Relaxed point defects in Ca2BiI (I41/amd)

Each is one defect in a periodic cell, named by the atoms that it adds and removes. Nearby atoms may have rearranged, and its site needn't be the most stable one. Unless it was free, the lattice is the bulk crystal's, which may come from another functional.

One interstitial H atom (Bi12Ca24HI12, charge +1), relaxed in r2SCAN+rVV10:
49
Lattice="3.2033 -9.6099 -6.7079 3.2033 9.6099 -6.7079 9.6099 -3.2033 6.7079" pbc="T T T"
Ca 6.338 -0.022 -10.324
Bi 6.34 -3.216 -10.058
Bi 6.373 3.174 -9.993
H 9.51 1.945 -7.677
Ca 12.759 -3.22 -7.077
Ca 6.373 -3.198 -6.951
Ca 6.248 3.225 -6.877
I 12.732 -0.006 -6.782
I 6.328 -6.395 -6.687
Bi 3.194 -3.221 -6.663
Bi 9.581 -3.211 -6.717
Bi 15.922 -3.203 -6.737
I 6.396 0.026 -6.674
I 6.348 6.414 -6.737
Ca 3.161 -0.008 -6.473
Ca 3.148 6.409 -6.462
Ca 3.141 -6.421 -6.415
Ca 9.518 -6.371 -6.416
Ca 9.567 -0.078 -6.401
Bi 9.559 3.389 -6.431
Ca 9.537 -9.664 -3.612
Ca 9.579 -3.263 -3.577
I 6.346 -9.643 -3.452
Ca 3.149 -3.222 -3.546
Ca 3.121 3.185 -3.546
Bi 9.544 6.258 -3.543
Bi 3.137 -0.023 -3.358
Bi 9.521 -6.456 -3.289
I 6.365 -3.232 -3.324
I 12.758 -3.227 -3.292
Bi 9.554 -0.078 -3.312
Ca 9.54 3.054 -3.281
I 6.334 3.187 -3.348
I 12.758 3.158 -3.34
Ca 6.345 -6.439 -3.052
Ca 12.751 -6.429 -3.069
Ca 6.331 -0.005 -3.145
Ca 12.771 -0.043 -3.068
Ca 6.331 6.383 -3.145
Ca 9.665 -6.407 -0.175
Ca 3.112 0.022 -0.247
Ca 9.545 -0.018 -0.181
I 9.547 -3.224 -0.009
Bi 12.721 0.002 0.041
Bi 6.337 0.097 -0.022
Ca 6.343 -2.986 0.051
I 9.537 3.2 0.057
I 9.522 -0.025 3.356
Ca 9.559 -3.239 3.556
